Relaxed point defects in Ba2CdSeO6 (Fm-3m)

Each is one defect in a periodic cell, named by the atoms that it adds and removes. Nearby atoms may have rearranged, and its site needn't be the most stable one. Unless it was free, the lattice is the bulk crystal's, which may come from another functional.

One Ba vacancy (Ba11Cd6O36Se6, charge -2), relaxed in r2SCAN:
59
Lattice="8.1737 4.0869 -4.0869 4.0869 -8.1737 -4.0869 -4.0869 -4.0869 -8.1737" pbc="T T T"
Ba 6.197 -6.129 -14.315
Se 4.119 -8.16 -12.281
O 5.97 -8.164 -12.288
O 2.318 -8.083 -12.346
O 4.162 -6.324 -12.302
Cd 4.082 -4.09 -12.262
O 4.037 -1.859 -12.338
O 8.091 -5.849 -12.189
O 6.327 -4.011 -12.223
O 4.158 -8.1 -10.484
O 4.015 -0.087 -10.504
O -0.011 -4.1 -10.438
O 8.13 -4.023 -10.409
Ba 2.023 -6.159 -10.196
Ba 6.127 -6.127 -10.217
Ba 2.041 -2.051 -10.228
Ba 6.129 -1.981 -10.218
O -0.062 -8.087 -9.954
O 4.084 -4.087 -9.992
Cd 3.987 -8.276 -8.283
O -2.309 -4.17 -8.26
O 0.059 -1.783 -8.25
Cd 4.188 0.106 -8.287
Se -0.019 -8.133 -8.157
O 8.174 -6.363 -8.179
O 4.071 -5.916 -8.169
O 2.249 -4.076 -8.179
Se 4.075 -4.085 -8.166
O 5.899 -4.095 -8.157
Cd 8.169 -4.093 -8.178
O 10.415 -4.123 -8.245
O 4.087 -2.256 -8.167
O 1.776 -8.1 -8.108
O -0.015 -6.284 -8.144
Cd -0.099 -3.986 -8.08
O 8.216 -1.849 -8.148
O 6.395 -0.069 -8.106
O 4.072 -4.082 -6.339
O 8.224 -0.038 -6.333
Ba 6.129 2.039 -6.201
Ba 6.109 -6.159 -6.107
Ba 2.043 -6.127 -6.135
Ba 2.032 -2.046 -6.138
Ba 6.136 -2.04 -6.141
O 4.064 -8.204 -5.983
O 0.073 -4.154 -5.871
O 8.238 -4.058 -5.944
O 4.082 -0.011 -5.926
O 4.037 -6.401 -4.17
Se 0.034 -4.104 -4.078
O 1.881 -4.123 -4.066
O 4.068 -1.841 -4.101
O 2.248 0.002 -4.1
Se 4.074 -0.015 -4.096
O 5.9 -0.027 -4.092
Cd 4.193 -4.187 -3.993
O 0.078 -2.311 -4.026
Ba 2.041 -2.046 -2.054
Se -0.017 -0.024 -0.046

One Se vacancy (Ba12Cd6O36Se5, charge -6), loosely relaxed in r2SCAN:
59
Lattice="8.1737 4.0869 -4.0869 4.0869 -8.1737 -4.0869 -4.0869 -4.0869 -8.1737" pbc="T T T"
Ba 6.308 -6.272 -14.485
Cd 4.115 -4.192 -12.299
O 4.072 -2.134 -12.271
Se 4.088 -8.155 -12.243
O 2.293 -8.126 -12.198
O 5.882 -8.113 -12.217
O 4.065 -6.315 -12.196
O 8.179 -5.88 -12.24
O 6.369 -4.089 -12.237
O 0.018 -4.139 -10.498
Ba 1.865 -10.394 -10.359
O 4.112 -8.107 -10.403
O 8.172 -4.08 -10.445
Ba 5.987 -1.857 -10.406
Ba 2.236 -1.846 -10.417
Ba 2.02 -6.138 -10.179
Ba 6.155 -6.091 -10.225
O 4.072 0.008 -10.128
O -0.008 -8.15 -9.967
O 4.078 -4.092 -9.977
Cd 4.059 -8.211 -8.279
Se 0 -8.161 -8.162
O 1.804 -8.152 -8.179
O 0.005 -6.357 -8.165
O 8.16 -6.411 -8.229
O 4.094 -5.888 -8.176
O -1.928 -4.071 -8.192
Cd 0.13 -4.077 -8.185
O 2.258 -4.095 -8.165
Se 4.087 -4.087 -8.176
O 5.917 -4.079 -8.186
Cd 8.045 -4.097 -8.165
O 10.103 -4.104 -8.157
O 4.08 -2.286 -8.174
O 8.168 -1.818 -8.186
O 6.37 -0.022 -8.171
O 0.016 -1.764 -8.121
Cd 4.116 0.036 -8.07
O 4.096 -4.082 -6.375
O 8.183 -0.025 -6.383
O 4.102 -8.183 -6.221
Ba 6.153 -2.035 -6.171
Ba 2.021 -2.083 -6.124
Ba 6.309 2.22 -5.991
Ba 2.187 -6.318 -5.944
Ba 5.939 -6.327 -5.934
O 0.002 -4.094 -5.906
O 8.157 -4.034 -5.852
O 4.062 -0.068 -5.948
O 4.109 -1.86 -4.154
O 5.882 -0.047 -4.152
O 4.102 -6.04 -4.078
Se 0.001 -4.101 -4.102
O 1.805 -4.086 -4.113
Cd 4.059 -3.982 -4.052
O -0.004 -2.295 -4.109
O 2.294 -0.061 -4.132
Se 4.088 -0.02 -4.108
Ba 1.866 -1.902 -1.866

One Se vacancy (Ba12Cd6O36Se5, charge -5, atomic moments summing to 0.9 μB), loosely relaxed in r2SCAN:
59
Lattice="8.1737 4.0869 -4.0869 4.0869 -8.1737 -4.0869 -4.0869 -4.0869 -8.1737" pbc="T T T"
Ba 6.278 -6.266 -14.471
O 8.175 -5.899 -12.256
Cd 4.115 -4.192 -12.288
O 6.366 -4.106 -12.255
Se 4.087 -8.159 -12.248
O 2.287 -8.14 -12.195
O 5.886 -8.111 -12.231
O 4.056 -6.323 -12.208
O 4.082 -2.132 -12.247
O 0.032 -4.13 -10.493
O 8.171 -4.094 -10.458
Ba 1.896 -10.381 -10.353
O 4.121 -8.116 -10.411
Ba 2.177 -1.886 -10.377
Ba 6.025 -1.89 -10.372
Ba 2.02 -6.135 -10.188
Ba 6.154 -6.1 -10.224
O 4.083 -0.017 -10.13
O -0.008 -8.165 -9.986
O 4.066 -4.096 -9.978
Cd 4.059 -8.201 -8.282
Se -0.001 -8.174 -8.174
O 1.806 -8.173 -8.2
O 0.007 -6.37 -8.181
O 8.148 -6.405 -8.222
O 4.106 -5.89 -8.181
O -1.922 -4.073 -8.19
Cd 0.14 -4.083 -8.179
Se 4.087 -4.088 -8.175
O 5.911 -4.065 -8.201
Cd 8.035 -4.092 -8.171
O 10.097 -4.102 -8.16
O 4.069 -2.285 -8.168
O 8.168 -1.805 -8.169
O 6.368 -0.002 -8.151
O 2.263 -4.11 -8.148
O 0.026 -1.769 -8.128
Cd 4.115 0.026 -8.07
O 4.109 -4.078 -6.372
O 8.183 -0.009 -6.363
O 4.092 -8.159 -6.222
Ba 6.155 -2.039 -6.162
Ba 2.02 -2.075 -6.126
Ba 2.153 -6.286 -5.978
Ba 5.995 -6.29 -5.972
Ba 6.278 2.207 -5.998
O 0.003 -4.081 -5.891
O 8.143 -4.044 -5.857
O 4.053 -0.058 -5.94
O 5.888 -0.034 -4.156
O 4.093 -6.04 -4.102
Se 0.001 -4.088 -4.088
O 1.808 -4.069 -4.095
Cd 4.059 -3.98 -4.062
O -0.001 -2.276 -4.095
O 4.119 -1.851 -4.142
O 2.288 -0.063 -4.119
Se 4.088 -0.015 -4.103
Ba 1.897 -1.908 -1.881

One interstitial Ba atom (Ba13Cd6O36Se6, charge +2), loosely relaxed in r2SCAN:
61
Lattice="8.1737 4.0869 -4.0869 4.0869 -8.1737 -4.0869 -4.0869 -4.0869 -8.1737" pbc="T T T"
Ba 6.095 -6.064 -14.251
O 2.286 -8.342 -12.43
O 8.155 -5.888 -12.283
Cd 4.072 -4.116 -12.298
O 6.319 -4.092 -12.28
Se 8.124 -4.088 -12.282
Se 4.137 -8.091 -12.181
O 4.181 -1.86 -12.203
Se 3.974 -0.081 -12.182
O 5.923 -8.012 -12.091
O 3.969 -6.327 -12.141
O 0.24 -4.192 -10.48
O 3.961 -8.16 -10.413
O 8.097 -4.075 -10.446
O 4.182 -0.063 -10.402
Ba 1.993 -10.218 -10.246
Ba 1.993 -6.16 -10.237
Ba 6.122 -6.1 -10.161
Ba 2.362 -2.076 -10.187
Ba 6.121 -2.042 -10.223
O -0.021 -8.139 -10.001
O 4.192 -4.054 -10.003
O 8.404 -6.403 -8.4
O -2.374 -3.909 -8.356
O 3.798 -5.895 -8.311
O 2.217 -3.955 -8.307
Cd 8.194 -4.003 -8.259
Cd 4.019 -8.245 -8.232
O 1.755 -8.125 -8.156
O -0.095 -6.327 -8.177
Cd -0.052 -4.104 -8.159
Se 4.007 -4.045 -8.218
O 4.193 -2.26 -8.212
O 8.096 -1.817 -8.189
O 6.319 0.018 -8.17
Se 8.124 0.019 -8.175
O 0.24 -1.782 -8.071
Cd 4.072 0.034 -8.147
O 5.841 -4.298 -7.967
O 10.379 -4.285 -7.976
O 3.8 -3.95 -6.368
O 8.156 0.019 -6.375
Ba 1.681 -6.086 -6.176
Ba 7.46 -6.049 -6.215
Ba 6.122 -2.102 -6.163
Ba 6.096 1.989 -6.2
Ba 4.758 -6.169 -6.091
Ba 1.992 -2.027 -6.103
O 3.754 -8.35 -5.866
O -0.097 -4.086 -5.937
O 8.403 -3.865 -5.861
O 3.97 -0.124 -5.936
O 5.924 -0.172 -4.251
Se 4.138 -0.082 -4.173
O 1.755 -4.108 -4.14
O -0.02 -2.262 -4.124
O 3.962 -1.849 -4.103
Cd 4.018 -4.029 -4.017
O 3.755 -6.397 -3.909
O 2.287 0.166 -3.921
Ba 1.993 -2.017 -2.045

One interstitial Cd atom (Ba12Cd7O36Se6, charge +2), loosely relaxed in r2SCAN:
61
Lattice="8.1737 4.0869 -4.0869 4.0869 -8.1737 -4.0869 -4.0869 -4.0869 -8.1737" pbc="T T T"
Ba 6.118 -6.118 -14.3
O 2.248 -8.184 -12.267
O 5.884 -8.204 -12.28
O 8.145 -5.908 -12.32
Cd 4.092 -4.147 -12.313
O 6.344 -4.07 -12.28
Se 4.065 -8.13 -12.215
O 4.098 -1.89 -12.248
Se 3.984 -0.079 -12.207
O 4.072 -6.352 -12.09
O 4.069 -8.325 -10.454
O 8.183 -4.098 -10.516
O 0.031 -3.893 -10.479
O 4.132 -0.064 -10.397
Ba 6.182 -2.013 -10.284
Ba 2.003 -10.241 -10.226
Ba 6.132 -6.165 -10.236
Ba 2.021 -6.141 -10.207
Ba 2.595 -2.21 -10.082
O -0.039 -8.151 -10.035
O 4.257 -4.181 -9.953
O 8.198 -6.407 -8.499
Cd 8.166 -3.884 -8.404
O -0.036 -1.811 -8.392
Se -0.018 -8.177 -8.235
O 1.793 -8.176 -8.243
Cd 4.042 -8.232 -8.214
O -0.012 -6.328 -8.21
O -2.361 -4.094 -8.222
Cd -0.028 -4.077 -8.215
O 2.324 -4.077 -8.199
O 8.116 -1.775 -8.21
O 6.343 0.043 -8.191
O 4.006 -5.984 -8.145
Se 4.158 -4.17 -8.127
O 4.279 -2.345 -8.135
Cd 4.094 0.023 -8.141
O 5.971 -4.312 -8.008
O 10.349 -4.278 -7.977
Cd 8.151 -5.742 -6.544
O 8.174 0.01 -6.382
O 4.029 -4.133 -6.31
Ba 1.952 -6.096 -6.194
Ba 2.017 -2.088 -6.151
Ba 6.128 2.008 -6.176
Ba 6.12 -2.051 -6.131
Ba 5.534 -6.293 -5.989
O -0.041 -4.069 -5.963
O 3.862 -8.24 -5.863
O 8.159 -3.794 -5.884
O 4.017 -0.201 -5.938
Se 4.069 -0.074 -4.16
Se -0.02 -4.058 -4.113
O 1.789 -4.104 -4.146
Cd 4.037 -4.076 -4.058
O 0.017 -2.257 -4.121
O 5.887 -0.053 -4.137
O 2.254 0.02 -4.052
O 3.89 -6.423 -4.021
O 4.039 -1.835 -3.965
Ba 1.998 -2.064 -2.047

One interstitial Se atom (Ba12Cd6O36Se7, charge +4), loosely relaxed in r2SCAN:
61
Lattice="8.1737 4.0869 -4.0869 4.0869 -8.1737 -4.0869 -4.0869 -4.0869 -8.1737" pbc="T T T"
Ba 6.076 -6.2 -14.312
Cd 4.04 -4.165 -12.368
O 3.98 -1.912 -12.359
O 2.391 -8.287 -12.34
Se 7.991 -4.258 -12.316
O 6.219 -4.158 -12.257
Se 4.136 -8.193 -12.247
O 5.922 -8.174 -12.219
O 4.072 -6.377 -12.219
O 8.051 -6.021 -12.218
Cd 0.569 -7.562 -11.641
O 4.036 -0.001 -10.556
O 7.974 -4.218 -10.453
O 4.058 -8.179 -10.403
O 0.051 -4.117 -10.426
Ba 2.053 -10.238 -10.26
Ba 6.06 -2.096 -10.303
Ba 6.113 -6.196 -10.211
Ba 1.985 -2.04 -10.209
Ba 2.262 -5.926 -10.05
O -0.217 -8.446 -9.951
O 4.087 -4.044 -10.011
O -0.166 -6.424 -8.386
O 1.723 -8.328 -8.296
Se 4.125 -4.046 -8.28
O 10.472 -3.946 -8.273
O 8.204 -1.813 -8.265
O 6.25 -0.045 -8.259
Se 7.964 -0.046 -8.254
Cd 4.083 -8.196 -8.177
O -2.358 -4.118 -8.219
Cd -0.039 -4.084 -8.21
O 0.079 -1.857 -8.163
Cd 4.019 -0.045 -8.191
O 8.269 -6.311 -8.117
O 5.878 -4.064 -8.112
Cd 8.146 -4.102 -8.149
O 4.123 -2.292 -8.085
O 4.091 -5.82 -8.025
O 2.353 -4.066 -8.006
Ba 1.528 -6.536 -6.539
O 8.219 -0.042 -6.505
Ba 6.038 1.987 -6.173
Ba 6.25 -6.149 -6.135
Ba 2.033 -1.98 -6.123
Ba 6.158 -2.032 -6.113
O 4.063 -8.078 -5.911
O 0.053 -4.148 -5.925
O 8.252 -4.106 -5.918
O 4.321 -3.922 -5.871
O 4.104 0.106 -5.908
Se 3.308 -5.036 -5.095
O 0.034 -2.373 -4.165
O 3.948 -1.684 -4.204
Se 8.13 3.888 -4.151
O 2.365 -4.044 -4.085
O 5.924 -0.047 -4.073
O 2.259 0.129 -4.057
Se 4.092 0.064 -4.095
O 4.303 -5.862 -4.012
Ba 2.002 -2.04 -2.12

O in place of one Ba atom (Ba11Cd6O37Se6, charge -2), loosely relaxed in r2SCAN:
60
Lattice="8.1737 4.0869 -4.0869 4.0869 -8.1737 -4.0869 -4.0869 -4.0869 -8.1737" pbc="T T T"
Ba 6.248 -6.127 -14.274
O 8.701 -7.247 -14.06
O 4.02 -1.85 -12.411
Se 4.123 -8.166 -12.275
O 5.96 -8.164 -12.323
O 2.322 -8.1 -12.302
O 4.161 -6.332 -12.318
Cd 4.086 -4.083 -12.256
O 6.309 -3.953 -12.178
Se 8.137 -4.001 -12.193
O 8.068 -5.762 -12.014
O 3.998 -0.208 -10.642
O 4.2 -8.078 -10.482
O 0.015 -4.064 -10.422
O 8.113 -3.857 -10.368
Ba 2.009 -6.149 -10.178
Ba 6.098 -6.079 -10.18
Ba 2.003 -2.082 -10.218
Ba 6.129 -1.92 -10.185
O 4.053 -4.076 -9.991
O -0.071 -8.12 -9.916
O -2.331 -4.161 -8.378
O 10.419 -4.138 -8.357
Cd 3.951 -8.302 -8.343
O 8.17 -6.358 -8.202
O -0.024 -6.236 -8.188
O 4.075 -5.89 -8.156
O 2.244 -4.053 -8.159
Se 4.072 -4.064 -8.158
O 5.898 -4.057 -8.18
Cd 8.184 -4.078 -8.179
O 4.073 -2.237 -8.188
O 0.07 -1.789 -8.214
O 1.764 -8.054 -8.072
O 8.287 -1.854 -8.088
Se 8.233 -0.034 -8.121
Cd 4.166 0.086 -8.058
Cd -0.137 -3.968 -8.049
O 6.452 -0.117 -7.997
O 4.096 -4.041 -6.335
O 8.321 -0.023 -6.299
Ba 2.022 -6.079 -6.157
Ba 6.125 2.029 -6.22
O 4.06 -8.233 -6.111
Ba 6.124 -6.129 -6.146
Ba 2.025 -2.074 -6.099
Ba 6.165 -2.069 -6.103
O 8.211 -4.096 -5.944
O 4.057 -0.052 -5.888
O 0.048 -4.179 -5.842
Se 4.055 -8.21 -4.35
O 4.015 -6.428 -4.303
O 1.918 -4.105 -4.089
O 4.088 -1.841 -4.054
O 2.257 0 -4.068
Se 4.074 -0.015 -4.067
O 5.9 -0.015 -4.1
Cd 4.209 -4.226 -3.957
O 0.083 -2.322 -4.02
Ba 2.073 -2.074 -2.072

O in place of one Ba atom (Ba11Cd6O37Se6, charge -1, atomic moments summing to 0.9 μB), loosely relaxed in r2SCAN:
60
Lattice="8.1737 4.0869 -4.0869 4.0869 -8.1737 -4.0869 -4.0869 -4.0869 -8.1737" pbc="T T T"
Ba 6.138 -6.082 -14.287
Se 4.119 -8.164 -12.286
O 5.978 -8.16 -12.35
O 2.323 -8.091 -12.31
O 4.154 -6.328 -12.306
O 4.05 -1.789 -12.273
Cd 4.066 -4.071 -12.249
O 6.304 -3.993 -12.19
Se 8.137 -4.04 -12.235
O 8.049 -5.828 -12.13
O 4.22 -8.086 -10.499
O 4.132 0.004 -10.499
O 0.015 -4.07 -10.405
O 8.148 -3.992 -10.387
Ba 2.018 -6.152 -10.202
Ba 6.098 -6.092 -10.186
Ba 2.016 -2.076 -10.214
Ba 6.167 -2.032 -10.185
O 4.055 -4.071 -9.991
O 4.938 0.947 -9.989
O -0.101 -8.112 -9.949
Cd 3.955 -8.296 -8.352
O -2.335 -4.138 -8.405
O 8.173 -6.355 -8.168
O -0.031 -6.276 -8.161
O 4.06 -5.898 -8.165
O 2.239 -4.057 -8.161
Se 4.064 -4.072 -8.162
O 5.891 -4.068 -8.182
Cd 8.189 -4.091 -8.177
O 10.468 -4.104 -8.176
O 4.081 -2.234 -8.191
O 0.083 -1.781 -8.249
O 1.754 -8.093 -8.112
Cd -0.129 -3.974 -8.071
O 8.229 -1.858 -8.127
Se 8.202 -0.026 -8.147
O 6.408 -0.101 -8.04
Cd 4.123 0.042 -8.028
O 4.084 -4.053 -6.341
O 8.253 -0.028 -6.306
Ba 2.01 -6.087 -6.167
Ba 6.139 -6.094 -6.157
Ba 6.099 2.022 -6.205
O 3.988 -8.253 -6.094
Ba 2.023 -2.069 -6.102
Ba 6.148 -2.065 -6.1
O 8.2 -4.079 -5.953
O 0.034 -4.171 -5.863
O 4.053 -0.025 -5.862
Se 4.072 -8.178 -4.363
O 4.034 -6.412 -4.309
O 1.881 -4.121 -4.089
O 5.895 -0.014 -4.087
Cd 4.198 -4.195 -3.992
O 0.07 -2.322 -4.013
O 4.076 -1.837 -4.048
O 2.248 0.007 -4.038
Se 4.067 -0.012 -4.049
Ba 2.063 -2.08 -2.08

O in place of one Cd atom (Ba12Cd5O37Se6, charge +2), loosely relaxed in r2SCAN:
60
Lattice="8.1737 4.0869 -4.0869 4.0869 -8.1737 -4.0869 -4.0869 -4.0869 -8.1737" pbc="T T T"
Ba 6.129 -6.216 -14.293
O 4.082 -6.338 -12.351
O 2.244 -8.185 -12.289
Se 4.061 -8.188 -12.323
O 5.906 -8.171 -12.337
Cd 4.006 -4.101 -12.256
O 6.239 -4.073 -12.26
Se 7.931 -4.099 -12.255
O 8.218 -5.848 -12.25
O 4.085 -1.841 -12.197
Se 4.075 -0.008 -12.205
O 4.127 -8.093 -10.561
O 8.249 -4.089 -10.513
O 0.016 -4.113 -10.425
O 4.098 0.02 -10.39
Ba 2.052 -10.195 -10.282
Ba 2.099 -6.137 -10.209
Ba 2.015 -2.063 -10.191
Ba 6.038 -2.051 -10.194
Ba 6.019 -6.245 -10.088
O 4.077 -4.069 -9.998
O 0.069 -8.186 -9.913
O 3.768 -8.491 -8.338
O 0.086 -6.439 -8.162
O 8.212 -6.379 -8.172
O 4.067 -5.831 -8.17
Cd 8.144 -4.186 -8.182
Cd 0.009 -4.087 -8.18
O 2.236 -4.056 -8.16
Se 4.071 -4.072 -8.168
O 5.912 -4.046 -8.179
O 4.075 -2.253 -8.173
O 8.191 -1.933 -8.181
O -0.025 -1.83 -8.183
Se 8.171 -0.239 -8.179
O 6.421 0.057 -8.193
O 2.48 -8.218 -8.124
O -2.249 -4.091 -8.1
O 10.42 -4.077 -8.109
Cd 4.068 0.003 -8.143
O 8.168 0.088 -6.437
O 4.064 -4.055 -6.339
Ba 2.183 -6.176 -6.185
Ba 6.064 -6.199 -6.2
Ba 6.062 -2.108 -6.103
Ba 2.046 -1.968 -6.129
Ba 6.107 2.021 -6.056
O 8.137 -4.115 -5.936
O 4.125 -0.029 -5.928
O 4.081 -8.189 -5.786
O 0.009 -4.011 -5.836
Cd 4.077 -4.089 -4.088
O 1.74 -3.996 -4.083
O 4.098 -1.867 -4.084
O 2.333 -0.025 -4.096
Se 4.086 -0.032 -4.079
O 5.898 -0.044 -4.083
O 4.087 -6.333 -4.029
O -0.052 -1.598 -4.015
Ba 2.007 -1.907 -2.099

O in place of one Cd atom (Ba12Cd5O37Se6, charge -2), loosely relaxed in r2SCAN:
60
Lattice="8.1737 4.0869 -4.0869 4.0869 -8.1737 -4.0869 -4.0869 -4.0869 -8.1737" pbc="T T T"
Ba 6.138 -6.154 -14.319
O 2.27 -8.214 -12.345
Se 4.101 -8.19 -12.311
O 5.957 -8.155 -12.312
O 4.075 -6.351 -12.318
O 8.319 -5.843 -12.263
O 6.266 -4.28 -12.273
Cd 4.07 -4.082 -12.267
Se 8.003 -4.062 -12.258
O 4.13 -1.833 -12.216
O 4.101 -8.193 -10.566
O 0.037 -4.109 -10.434
O 8.058 -4.084 -10.434
O 4.096 -0.005 -10.401
Ba 2.154 -10.202 -10.215
Ba 2.147 -6.17 -10.221
Ba 2.054 -2.054 -10.211
Ba 6.108 -2.034 -10.181
Ba 6.041 -6.227 -10.121
O -0.035 -8.154 -9.986
O 4.108 -4.066 -9.999
O 0.045 -1.85 -8.252
O 2.676 -8.645 -8.216
O -0.323 -6.35 -8.18
O 8.211 -6.351 -8.164
O 4.101 -5.829 -8.152
Cd 0.016 -4.124 -8.178
O 2.253 -4.078 -8.183
Se 4.081 -4.073 -8.155
Cd 8.183 -4.119 -8.202
O 4.061 -2.248 -8.161
O 8.201 -1.869 -8.155
O 6.366 -0.062 -8.205
Cd 4.113 0.043 -8.152
Se 8.212 -0.049 -8.181
O 1.66 -7.652 -8.114
Se -4.052 -4.079 -8.135
O -2.231 -4.071 -8.115
O 10.447 -4.099 -8.129
O 5.921 -4.038 -8.137
O 4.062 -4.042 -6.323
O 8.171 -0.044 -6.345
Ba 6.081 -6.202 -6.183
Ba 6.241 2.097 -6.179
Ba 2.158 -6.122 -6.079
Ba 6.133 -2.052 -6.136
Ba 1.994 -1.993 -6.084
O 0.066 -4.189 -5.926
O 8.209 -4.095 -5.949
O 4.149 0.009 -5.922
O 4.118 -8.151 -5.797
O 1.871 -4.17 -4.056
Cd 4.115 -4.078 -4.062
O 0.065 -2.4 -4.121
O 4.145 -1.836 -4.101
O 2.356 -0.014 -4.103
Se 4.123 -0.005 -4.088
O 5.938 -0.001 -4.072
O 4.104 -6.33 -4.013
Ba 1.959 -1.953 -2.148

O in place of one Cd atom (Ba12Cd5O37Se6, charge -4), loosely relaxed in r2SCAN:
60
Lattice="8.1737 4.0869 -4.0869 4.0869 -8.1737 -4.0869 -4.0869 -4.0869 -8.1737" pbc="T T T"
Ba 6.132 -6.128 -14.305
O 2.228 -8.169 -12.341
Se 4.067 -8.187 -12.335
O 5.941 -8.205 -12.315
O 4.097 -6.326 -12.328
O 8.053 -5.928 -12.253
Cd 4.083 -4.086 -12.257
O 6.274 -4.059 -12.279
Se 8.07 -4.079 -12.264
O 4.069 -1.842 -12.194
Se 4.104 0.016 -12.19
O 4.073 -8.164 -10.563
O 0.082 -4.09 -10.397
O 8.057 -4.084 -10.413
O 4.076 0.012 -10.383
Ba 2.041 -2.047 -10.206
Ba 6.128 -2.035 -10.219
Ba 2.156 -10.093 -10.097
Ba 2.121 -6.233 -10.109
Ba 6.018 -6.244 -10.104
O -0.088 -8.169 -10.03
O 4.097 -4.022 -10.012
O 1.655 -8.178 -8.166
O 4.08 -8.209 -8.204
O -0.083 -6.312 -8.178
O 8.286 -6.331 -8.171
O 4.075 -5.781 -8.177
Cd -0.002 -4.083 -8.167
Cd 8.171 -4.119 -8.202
O 2.232 -4.006 -8.174
Se 4.065 -4.015 -8.155
O 4.095 -2.211 -8.163
O -0.033 -1.855 -8.24
O 8.161 -1.884 -8.179
O 6.313 -0.059 -8.198
Se 8.188 -0.081 -8.185
O -2.236 -4.093 -8.097
O 10.406 -4.054 -8.121
O 5.935 -4.036 -8.14
Cd 4.084 0.029 -8.142
O 4.057 -4.019 -6.319
O 8.162 -0.074 -6.324
Ba 6.02 -6.252 -6.232
Ba 2.149 -6.237 -6.25
Ba 6.237 2.152 -6.243
Ba 6.122 -2.047 -6.123
O 8.18 -4.097 -5.966
Ba 1.926 -1.927 -6.001
O 0.024 -4.161 -5.939
O 4.197 0.001 -5.925
O 4.092 -8.183 -5.786
O 1.853 -4.176 -4.083
Cd 4.083 -4.09 -4.088
O 0.009 -2.399 -4.074
O 4.166 -1.86 -4.074
O 2.426 0.006 -4.085
Se 4.183 -0.007 -4.076
O 5.98 -0.023 -4.06
O 4.114 -6.32 -4.022
Ba 1.961 -1.94 -2.144

O in place of one Cd atom (Ba12Cd5O37Se6, charge +1, atomic moments summing to 0.9 μB), loosely relaxed in r2SCAN:
60
Lattice="8.1737 4.0869 -4.0869 4.0869 -8.1737 -4.0869 -4.0869 -4.0869 -8.1737" pbc="T T T"
Ba 6.121 -6.225 -14.29
O 2.232 -8.182 -12.329
Se 4.062 -8.186 -12.313
O 5.915 -8.164 -12.32
O 4.084 -6.331 -12.335
Cd 4.005 -4.105 -12.253
O 6.238 -4.07 -12.261
Se 7.932 -4.097 -12.255
O 8.213 -5.847 -12.247
O 4.088 -1.846 -12.2
Se 4.078 -0.007 -12.206
O 4.07 -8.167 -10.569
O 8.241 -4.088 -10.511
O 0.024 -4.117 -10.43
O 4.085 0.007 -10.386
Ba 2.069 -10.186 -10.281
Ba 2.112 -6.154 -10.205
Ba 2.02 -2.06 -10.195
Ba 6.035 -2.048 -10.197
Ba 5.99 -6.271 -10.088
O 4.08 -4.066 -9.998
O 0.062 -8.184 -9.912
O 3.795 -8.46 -8.194
O 2.462 -8.217 -8.16
O 0.085 -6.436 -8.164
O 8.216 -6.377 -8.179
O 4.077 -5.828 -8.158
Cd 8.142 -4.189 -8.184
Cd 0.005 -4.089 -8.184
O 2.229 -4.059 -8.159
Se 4.068 -4.075 -8.167
O 5.914 -4.041 -8.18
O 4.072 -2.248 -8.172
O 8.196 -1.931 -8.181
O -0.02 -1.843 -8.236
Se 8.172 -0.235 -8.182
O 6.419 0.049 -8.195
O -2.239 -4.096 -8.08
O 10.414 -4.079 -8.116
Cd 4.07 0.006 -8.142
O 8.166 0.085 -6.44
O 4.058 -4.047 -6.335
Ba 2.185 -6.19 -6.193
Ba 6.069 -6.19 -6.179
Ba 6.068 -2.108 -6.099
Ba 2.023 -1.965 -6.133
Ba 6.13 2.044 -6.075
O 8.157 -4.093 -5.942
O 4.129 -0.026 -5.932
O 4.098 -8.167 -5.773
O 0.013 -4.017 -5.838
Cd 4.074 -4.089 -4.086
O 1.744 -3.994 -4.082
O 4.104 -1.868 -4.089
O -0.042 -1.615 -4.072
O 2.341 -0.018 -4.096
Se 4.092 -0.031 -4.083
O 5.903 -0.042 -4.091
O 4.079 -6.325 -4.003
Ba 1.987 -1.895 -2.111

O in place of one Cd atom (Ba12Cd5O37Se6, charge -1, atomic moments summing to 0.9 μB), loosely relaxed in r2SCAN:
60
Lattice="8.1737 4.0869 -4.0869 4.0869 -8.1737 -4.0869 -4.0869 -4.0869 -8.1737" pbc="T T T"
Ba 6.112 -6.174 -14.32
O 2.246 -8.214 -12.331
Se 4.071 -8.188 -12.284
O 5.928 -8.152 -12.278
O 4.058 -6.348 -12.295
O 8.372 -5.843 -12.258
O 6.294 -4.254 -12.259
Cd 4.065 -4.088 -12.266
Se 8.011 -4.089 -12.261
O 4.114 -1.84 -12.225
Se 4.093 -0.004 -12.245
O 4.066 -8.191 -10.527
O 8.181 -4.072 -10.471
O 0.03 -4.085 -10.436
O 4.098 -0.006 -10.416
Ba 2.123 -10.263 -10.252
Ba 2.112 -6.091 -10.256
Ba 2.044 -2.04 -10.206
Ba 6.105 -2.038 -10.19
Ba 6.008 -6.245 -10.098
O 0.049 -8.177 -9.955
O 4.09 -4.069 -10.012
O 2.859 -8.549 -8.275
O -0.172 -6.387 -8.19
O 8.193 -6.344 -8.182
O 4.084 -5.831 -8.155
Cd 0.01 -4.115 -8.183
O 2.243 -4.061 -8.174
Se 4.073 -4.078 -8.166
Cd 8.167 -4.115 -8.191
O 5.919 -4.045 -8.168
O 4.065 -2.259 -8.177
O 8.197 -1.865 -8.159
O 0.019 -1.843 -8.228
O 6.352 -0.07 -8.196
Cd 4.09 0.02 -8.158
Se 8.193 -0.047 -8.17
O 1.881 -7.698 -8.094
O -2.244 -4.087 -8.14
O 10.428 -4.097 -8.123
O 4.068 -4.032 -6.335
O 8.173 -0.053 -6.336
Ba 6.061 -6.196 -6.191
Ba 2.136 -6.066 -6.052
Ba 6.124 -2.062 -6.142
Ba 1.986 -1.991 -6.079
Ba 6.211 2.032 -6.129
O 0.045 -4.177 -5.922
O 8.189 -4.096 -5.924
O 4.127 0.001 -5.925
O 4.078 -8.165 -5.824
O 1.865 -4.16 -4.05
Cd 4.107 -4.075 -4.065
O 0.048 -2.399 -4.104
O 4.138 -1.829 -4.09
O 2.331 -0.014 -4.095
Se 4.093 0 -4.092
O 5.917 0.018 -4.092
O 4.097 -6.341 -4.026
Ba 1.952 -1.942 -2.152
